Relaxed surfaces of HfC (Fm-3m)

Miller indices refer to the conventional cell with roughly a = 4.6 Å. A slab's termination, or an adsorbate's site, needn't be the most stable one. Unless it was free, the lattice is the bulk crystal's, which may come from another functional.

A (100) slab (7 C and 7 Hf atoms), relaxed in r2SCAN+rVV10:
14
Lattice="3.2742 0 0 0 3.2742 0 0 0 28.8914" pbc="T T F"
C 1.637 1.637 7.503
Hf 0 0 7.579
C 0 0 9.796
Hf 1.637 1.637 9.838
Hf 0 0 12.137
C 1.637 1.637 12.121
C 0 0 14.446
Hf 1.637 1.637 14.446
Hf 0 0 16.754
C 1.637 1.637 16.77
C 0 0 19.095
Hf 1.637 1.637 19.054
Hf 0 0 21.312
C 1.637 1.637 21.388
